Relaxed structures: P4/nmm SnO(001) on I4/mcm Ba3SiO5(110)

4 cells of SnO(001) on 1 of Ba3SiO5(110), with [010] along [1-11]; the film is strained by +4.7% and −4.5% in the plane and +0.5% along its normal. The learned potential PET-MAD placed the film on the substrate, for up to three pairs of terminations. DFT then relaxed up to 6 Å on each side of the interface, with the rest of the substrate held and the rest of the film rigid, and the same atoms of each slab alone.

The interface (24 Ba, 80 O, 8 Si and 40 Sn atoms), relaxed in r2SCAN+rVV10:
152
Lattice="7.6082 0 0 -0.6962 7.5763 0 0 0 60.48" pbc="T T F"
O -0.023 0.604 7.837
Ba 5.591 1.743 8.015
Ba 1.767 1.782 8.443
O 6.285 4.064 9.031
O 3.814 7.181 8.986
Ba 6.555 6.837 10.101
O 1.196 3.895 10.159
Si 7.189 3.6 10.307
Si 3.809 0.111 10.359
O 3.932 1.762 10.411
Ba 3.792 4.44 10.356
O 1.499 7.402 10.409
O 7.095 1.96 10.46
O 6.564 4.377 11.616
O 3.868 6.948 11.608
Ba 1.687 1.885 12.205
Ba 5.557 1.844 12.837
O 3.416 3.888 12.819
Ba 1.328 5.705 12.925
O 6.917 7.499 12.905
Ba 5.184 5.682 13.595
O 3.077 0.663 14.145
O 0.379 3.125 14.145
Si 3.804 0 15.459
O 5.416 0.307 15.459
Ba 0.471 0.517 15.459
Ba 2.984 3.271 15.459
O 5.648 3.481 15.459
Si -0.348 3.788 15.459
O -0.19 5.422 15.459
O 2.949 5.943 15.459
O 3.077 0.663 16.772
O 0.379 3.125 16.772
Ba 5.184 5.682 17.323
O 0 0 18.023
Ba 5.532 1.894 18.023
O 3.456 3.788 18.023
Ba 1.38 5.682 18.023
Ba 1.728 1.894 18.722
O 6.533 4.451 19.273
O 3.835 6.913 19.273
Si 3.804 0 20.587
O 3.963 1.633 20.587
O 7.101 2.155 20.587
Si -0.348 3.788 20.587
O 1.264 4.096 20.587
Ba 3.927 4.305 20.587
Ba 6.44 7.059 20.587
O 1.496 7.269 20.587
O 6.533 4.451 21.9
O 3.835 6.913 21.9
Ba 1.728 1.894 22.451
Ba 5.505 1.914 23.098
O 7.565 0.096 23.239
O 3.475 3.701 23.174
Ba 1.393 5.645 23.194
Ba 5.148 5.67 23.848
O 0.392 3.252 24.336
O 3.067 0.508 24.401
Ba 0.321 0.701 25.72
O 5.691 3.571 25.654
Si -0.314 3.899 25.667
O -0.252 5.559 25.737
O 2.973 5.718 25.682
Si 3.002 7.37 25.74
O 5.304 0.145 25.862
Ba 3.148 2.998 25.888
O 0.516 3.307 26.927
O 2.759 0.278 26.978
Ba 5.198 5.674 27.579
Ba 1.397 5.501 27.997
O 3.507 4.183 28.345
Sn 3.443 3.142 30.112
Sn -0.163 2.976 30.567
Sn 6.834 6.829 30.709
Sn 3.101 7.048 30.743
O 5.361 3.678 30.845
O 2.74 4.977 31.217
O 6.817 1.154 31.401
O 1.063 7.339 31.499
O -0.237 4.877 31.93
O 5.197 6.473 32.083
O 1.345 2.73 32.247
O 3.933 0.78 32.398
Sn 5.436 4.517 32.747
Sn 1.592 4.66 32.945
Sn 5.813 0.719 33.205
Sn 1.983 1.004 33.188
Sn -0.138 2.772 35.783
Sn 3.666 2.772 35.783
Sn -0.487 6.56 35.783
Sn 3.318 6.56 35.783
O 0.036 0.877 36.935
O 3.84 0.877 36.935
O 1.763 2.775 36.935
O 5.567 2.775 36.935
O -0.312 4.665 36.935
O 3.493 4.665 36.935
O 1.415 6.563 36.935
O 5.219 6.563 36.935
Sn 1.937 0.88 38.087
Sn 5.741 0.88 38.087
Sn 1.589 4.668 38.087
Sn 5.393 4.668 38.087
Sn -0.138 2.772 40.579
Sn 3.666 2.772 40.579
Sn -0.487 6.56 40.579
Sn 3.318 6.56 40.579
O 0.036 0.877 41.731
O 3.84 0.877 41.731
O 1.763 2.775 41.731
O 5.567 2.775 41.731
O -0.312 4.665 41.731
O 3.493 4.665 41.731
O 1.415 6.563 41.731
O 5.219 6.563 41.731
Sn 1.937 0.88 42.883
Sn 5.741 0.88 42.883
Sn 1.589 4.668 42.883
Sn 5.393 4.668 42.883
Sn -0.138 2.772 45.375
Sn 3.666 2.772 45.375
Sn -0.487 6.56 45.375
Sn 3.318 6.56 45.375
O 0.036 0.877 46.527
O 3.84 0.877 46.527
O 1.763 2.775 46.527
O 5.567 2.775 46.527
O -0.312 4.665 46.527
O 3.493 4.665 46.527
O 1.415 6.563 46.527
O 5.219 6.563 46.527
Sn 1.937 0.88 47.679
Sn 5.741 0.88 47.679
Sn 1.589 4.668 47.679
Sn 5.393 4.668 47.679
Sn -0.141 2.776 50.261
Sn 3.663 2.776 50.261
Sn -0.49 6.564 50.261
Sn 3.315 6.564 50.261
O 0.031 0.883 51.415
O 3.835 0.883 51.415
O 1.759 2.777 51.415
O 5.564 2.777 51.415
O -0.317 4.671 51.415
O 3.487 4.671 51.415
O 1.411 6.565 51.415
O 5.215 6.565 51.415
Sn 1.933 0.882 52.576
Sn 5.737 0.882 52.576
Sn 1.585 4.67 52.576
Sn 5.389 4.67 52.576

The strained slab of P4/nmm SnO(001) alone (40 O and 40 Sn atoms), relaxed in r2SCAN+rVV10:
80
Lattice="7.6082 0 0 -0.6962 7.5763 0 0 0 35.84" pbc="T T F"
Sn 6.892 3.225 6.762
Sn 3.176 3.317 6.764
Sn 2.74 7.011 6.763
Sn 6.631 7.106 6.762
O 1.572 0.008 7.558
O 6.587 1.335 7.556
O 5.028 3.796 7.56
O 2.436 5.122 7.557
O 3.935 0.306 8.615
O 2.353 2.743 8.617
O -0.218 4.094 8.616
O 5.81 6.532 8.616
Sn 5.782 0.751 9.423
Sn 2.083 0.863 9.426
Sn 1.63 4.538 9.424
Sn 5.538 4.652 9.426
Sn -0.098 2.757 12.313
Sn 3.706 2.757 12.313
Sn -0.446 6.545 12.313
Sn 3.358 6.545 12.313
O 0.077 0.862 13.465
O 3.881 0.862 13.465
O 1.804 2.76 13.466
O 5.608 2.76 13.466
O -0.271 4.65 13.465
O 3.533 4.65 13.465
O 1.456 6.548 13.466
O 5.26 6.548 13.466
Sn 1.978 0.865 14.617
Sn 5.782 0.865 14.617
Sn 1.63 4.653 14.617
Sn 5.434 4.653 14.617
Sn -0.098 2.757 17.11
Sn 3.706 2.757 17.11
Sn -0.446 6.545 17.11
Sn 3.358 6.545 17.11
O 0.077 0.862 18.261
O 3.881 0.862 18.261
O 1.804 2.76 18.262
O 5.608 2.76 18.262
O -0.271 4.65 18.261
O 3.533 4.65 18.261
O 1.456 6.548 18.262
O 5.26 6.548 18.262
Sn 1.978 0.865 19.413
Sn 5.782 0.865 19.413
Sn 1.63 4.653 19.413
Sn 5.434 4.653 19.413
Sn -0.098 2.757 21.905
Sn 3.706 2.757 21.905
Sn -0.446 6.545 21.905
Sn 3.358 6.545 21.905
O 0.077 0.862 23.057
O 3.881 0.862 23.057
O 1.804 2.76 23.058
O 5.608 2.76 23.058
O -0.271 4.65 23.057
O 3.533 4.65 23.057
O 1.456 6.548 23.058
O 5.26 6.548 23.058
Sn 1.978 0.865 24.209
Sn 5.782 0.865 24.209
Sn 1.63 4.653 24.209
Sn 5.434 4.653 24.209
Sn -0.101 2.761 26.791
Sn 3.703 2.761 26.791
Sn -0.449 6.549 26.791
Sn 3.355 6.549 26.791
O 0.072 0.868 27.945
O 3.876 0.868 27.945
O 1.8 2.762 27.945
O 5.604 2.762 27.945
O -0.276 4.656 27.945
O 3.528 4.656 27.945
O 1.452 6.55 27.945
O 5.256 6.55 27.945
Sn 1.974 0.867 29.106
Sn 5.778 0.867 29.106
Sn 1.626 4.655 29.106
Sn 5.43 4.655 29.106

The interface (24 Ba, 80 O, 8 Si and 40 Sn atoms), relaxed in r2SCAN+rVV10:
152
Lattice="7.6082 0 0 -0.6962 7.5763 0 0 0 57.6" pbc="T T F"
Ba 1.722 1.895 6.635
O 6.518 4.481 7.052
O 3.862 6.892 7.05
Si 3.742 0.054 8.22
O 3.803 1.718 8.181
O 7.258 2.069 8.175
Si -0.288 3.734 8.224
O 1.365 3.944 8.188
Ba 4.003 4.388 8.188
Ba 6.361 6.976 8.183
O 1.393 7.417 8.175
O 6.668 4.319 9.629
O 3.689 7.037 9.626
Ba 1.728 1.893 10.193
Ba 5.532 1.896 10.811
O 3.5 3.836 10.774
Ba 1.38 5.682 10.808
O 6.867 7.53 10.772
Ba 5.183 5.685 11.524
O 3.077 0.663 12.115
O 0.379 3.125 12.115
Si 3.804 0 13.429
O 5.416 0.307 13.429
Ba 0.471 0.517 13.429
Ba 2.984 3.271 13.429
O 5.648 3.481 13.429
Si -0.348 3.788 13.429
O -0.19 5.422 13.429
O 2.949 5.943 13.429
O 3.077 0.663 14.742
O 0.379 3.125 14.742
Ba 5.184 5.682 15.293
O 0 0 15.993
Ba 5.532 1.894 15.993
O 3.456 3.788 15.993
Ba 1.38 5.682 15.993
Ba 1.728 1.894 16.692
O 6.533 4.451 17.243
O 3.835 6.913 17.243
Si 3.804 0 18.556
O 3.963 1.633 18.556
O 7.101 2.155 18.556
Si -0.348 3.788 18.556
O 1.264 4.096 18.556
Ba 3.927 4.305 18.556
Ba 6.44 7.059 18.556
O 1.496 7.269 18.556
O 6.533 4.451 19.87
O 3.835 6.913 19.87
Ba 1.728 1.894 20.421
Ba 5.53 1.908 21.126
O 3.416 3.773 21.065
Ba 1.385 5.686 21.124
O 0.045 0.039 21.236
Ba 5.181 5.689 21.822
O 3.13 0.711 22.431
O 0.382 3.095 22.451
O 5.535 3.497 23.441
O 2.953 5.874 23.465
Ba 2.918 3.239 23.607
Si 7.13 3.755 23.689
O -0.267 5.396 23.749
Si 3.12 7.483 23.69
O 5.434 0.221 23.814
Ba 0.496 0.548 23.789
O 3.071 0.372 25.061
O 0.004 3.082 25.086
Ba 5.242 5.649 25.634
O 3.665 3.897 25.949
Ba 1.445 5.373 26.119
Ba 5.004 1.934 26.221
O -0.544 6.367 27.258
Sn 6.13 7.423 28.735
Sn 2.818 0.228 29.235
Sn 2.286 3.945 29.233
Sn 6.047 3.815 29.256
O 0.806 0.143 30.078
O 5.944 5.814 30.116
O 2.425 2.105 30.304
O 0.393 3.952 30.326
O 4.132 4.004 30.32
O 2.132 5.848 30.315
O 4.366 0.265 30.62
O 6.159 2.247 30.626
Sn 0.22 5.865 31.392
Sn 0.49 2.035 31.462
Sn 4.043 5.927 31.469
Sn 4.298 2.126 31.625
Sn 2.574 0.233 34.051
Sn 6.378 0.233 34.051
Sn 2.225 4.021 34.051
Sn 6.029 4.021 34.051
O 0.671 0.235 35.203
O 4.475 0.235 35.203
O 2.4 2.126 35.203
O 6.204 2.126 35.203
O 0.323 4.024 35.203
O 4.127 4.024 35.203
O 2.052 5.914 35.203
O 5.856 5.914 35.203
Sn 0.497 2.129 36.355
Sn 4.301 2.129 36.355
Sn 0.149 5.917 36.355
Sn 3.953 5.917 36.355
Sn 2.574 0.233 38.847
Sn 6.378 0.233 38.847
Sn 2.225 4.021 38.847
Sn 6.029 4.021 38.847
O 0.671 0.235 39.999
O 4.475 0.235 39.999
O 2.4 2.126 39.999
O 6.204 2.126 39.999
O 0.323 4.024 39.999
O 4.127 4.024 39.999
O 2.052 5.914 39.999
O 5.856 5.914 39.999
Sn 0.497 2.129 41.151
Sn 4.301 2.129 41.151
Sn 0.149 5.917 41.151
Sn 3.953 5.917 41.151
Sn 2.574 0.233 43.643
Sn 6.378 0.233 43.643
Sn 2.225 4.021 43.643
Sn 6.029 4.021 43.643
O 0.671 0.235 44.795
O 4.475 0.235 44.795
O 2.4 2.126 44.795
O 6.204 2.126 44.795
O 0.323 4.024 44.795
O 4.127 4.024 44.795
O 2.052 5.914 44.795
O 5.856 5.914 44.795
Sn 0.497 2.129 45.947
Sn 4.301 2.129 45.947
Sn 0.149 5.917 45.947
Sn 3.953 5.917 45.947
Sn 2.57 0.237 48.528
Sn 6.375 0.237 48.528
Sn 2.222 4.025 48.528
Sn 6.026 4.025 48.528
O 0.667 0.238 49.682
O 4.471 0.238 49.682
O 2.395 2.132 49.682
O 6.199 2.132 49.682
O 0.319 4.026 49.682
O 4.123 4.026 49.682
O 2.047 5.92 49.682
O 5.851 5.92 49.682
Sn 0.493 2.131 50.844
Sn 4.297 2.131 50.844
Sn 0.145 5.919 50.844
Sn 3.949 5.919 50.844

The interface (24 Ba, 80 O, 8 Si and 40 Sn atoms), relaxed in r2SCAN+rVV10:
152
Lattice="7.6082 0 0 -0.6962 7.5763 0 0 0 57.6" pbc="T T F"
O 0.164 0.167 6.984
O 3.296 3.608 6.983
Ba 5.532 1.893 7.143
Ba 1.382 5.68 7.144
Ba 1.726 1.891 7.674
O 6.818 4.181 7.977
O 3.543 7.176 7.976
Ba 3.96 4.34 9.366
Ba 6.409 7.023 9.367
Si 3.744 0.053 9.465
Si -0.29 3.731 9.465
O 3.945 1.676 9.579
O 7.125 2.106 9.578
O 1.308 4.08 9.576
O 1.449 7.285 9.579
O 6.48 4.493 10.638
O 3.884 6.863 10.636
Ba 1.728 1.894 11.359
O 0 0 12.021
Ba 5.532 1.894 12.021
O 3.456 3.788 12.021
Ba 1.38 5.682 12.021
Ba 5.184 5.682 12.721
O 3.077 0.663 13.271
O 0.379 3.125 13.271
Si 3.804 0 14.585
O 5.416 0.307 14.585
Ba 0.471 0.517 14.585
Ba 2.984 3.271 14.585
O 5.648 3.481 14.585
Si -0.348 3.788 14.585
O -0.19 5.422 14.585
O 2.949 5.943 14.585
O 3.077 0.663 15.899
O 0.379 3.125 15.899
Ba 5.184 5.682 16.449
O 0 0 17.149
Ba 5.532 1.894 17.149
O 3.456 3.788 17.149
Ba 1.38 5.682 17.149
Ba 1.728 1.894 17.849
O 6.533 4.451 18.399
O 3.835 6.913 18.399
Si 3.804 0 19.713
O 3.963 1.633 19.713
O 7.101 2.155 19.713
Si -0.348 3.788 19.713
O 1.264 4.096 19.713
Ba 3.927 4.305 19.713
Ba 6.44 7.059 19.713
O 1.496 7.269 19.713
O 6.533 4.451 21.026
O 3.835 6.913 21.026
Ba 1.734 1.893 21.595
O 0.039 0.04 22.347
Ba 5.537 1.897 22.347
Ba 1.382 5.682 22.346
O 3.424 3.751 22.352
Ba 5.186 5.686 22.925
O 3.131 0.614 23.538
O 0.335 3.165 23.525
O 5.474 0.223 24.869
Ba 0.537 0.582 24.927
Ba 2.942 3.218 24.936
O 5.607 3.583 24.862
Si 7.249 3.807 24.877
O -0.269 5.462 24.853
O 3.065 5.903 24.878
Si 3.137 7.559 24.892
O 3.047 0.698 26.122
O 0.423 3.09 26.108
Ba 5.214 5.695 26.402
Sn 3.861 0.048 28.818
Sn -0.279 3.826 28.825
Sn 0.031 0.004 28.953
Sn 3.536 3.846 28.964
O 1.967 0.041 29.951
O -0.109 1.934 29.956
O 3.687 1.928 29.981
O 1.613 3.82 29.986
O 5.805 0.025 30.141
O 5.39 3.837 30.117
O 3.36 5.69 30.118
O -0.474 5.753 30.141
Sn 1.785 1.924 31.141
Sn 5.598 1.932 31.196
Sn 1.445 5.724 31.197
Sn 5.245 5.719 31.278
Sn 0.063 0.037 33.715
Sn 3.867 0.037 33.715
Sn -0.285 3.825 33.715
Sn 3.519 3.825 33.715
O 1.965 0.039 34.868
O 5.769 0.039 34.868
O -0.11 1.93 34.867
O 3.694 1.93 34.867
O 1.617 3.827 34.868
O 5.421 3.827 34.868
O -0.458 5.718 34.867
O 3.346 5.718 34.867
Sn 1.791 1.933 36.019
Sn 5.595 1.933 36.019
Sn 1.443 5.721 36.019
Sn 5.247 5.721 36.019
Sn 0.063 0.037 38.512
Sn 3.867 0.037 38.512
Sn -0.285 3.825 38.512
Sn 3.519 3.825 38.512
O 1.965 0.039 39.664
O 5.769 0.039 39.664
O -0.11 1.93 39.663
O 3.694 1.93 39.663
O 1.617 3.827 39.664
O 5.421 3.827 39.664
O -0.458 5.718 39.663
O 3.346 5.718 39.663
Sn 1.791 1.933 40.815
Sn 5.595 1.933 40.815
Sn 1.443 5.721 40.815
Sn 5.247 5.721 40.815
Sn 0.063 0.037 43.308
Sn 3.867 0.037 43.308
Sn -0.285 3.825 43.308
Sn 3.519 3.825 43.308
O 1.965 0.039 44.46
O 5.769 0.039 44.46
O -0.11 1.93 44.459
O 3.694 1.93 44.459
O 1.617 3.827 44.46
O 5.421 3.827 44.46
O -0.458 5.718 44.459
O 3.346 5.718 44.459
Sn 1.791 1.933 45.612
Sn 5.595 1.933 45.612
Sn 1.443 5.721 45.612
Sn 5.247 5.721 45.612
Sn 0.06 0.041 48.193
Sn 3.864 0.041 48.193
Sn -0.288 3.829 48.193
Sn 3.516 3.829 48.193
O 1.961 0.042 49.347
O 5.765 0.042 49.347
O -0.115 1.935 49.347
O 3.689 1.935 49.347
O 1.613 3.83 49.347
O 5.417 3.83 49.347
O -0.464 5.724 49.347
O 3.341 5.724 49.347
Sn 1.787 1.935 50.508
Sn 5.591 1.935 50.508
Sn 1.439 5.723 50.508
Sn 5.243 5.723 50.508
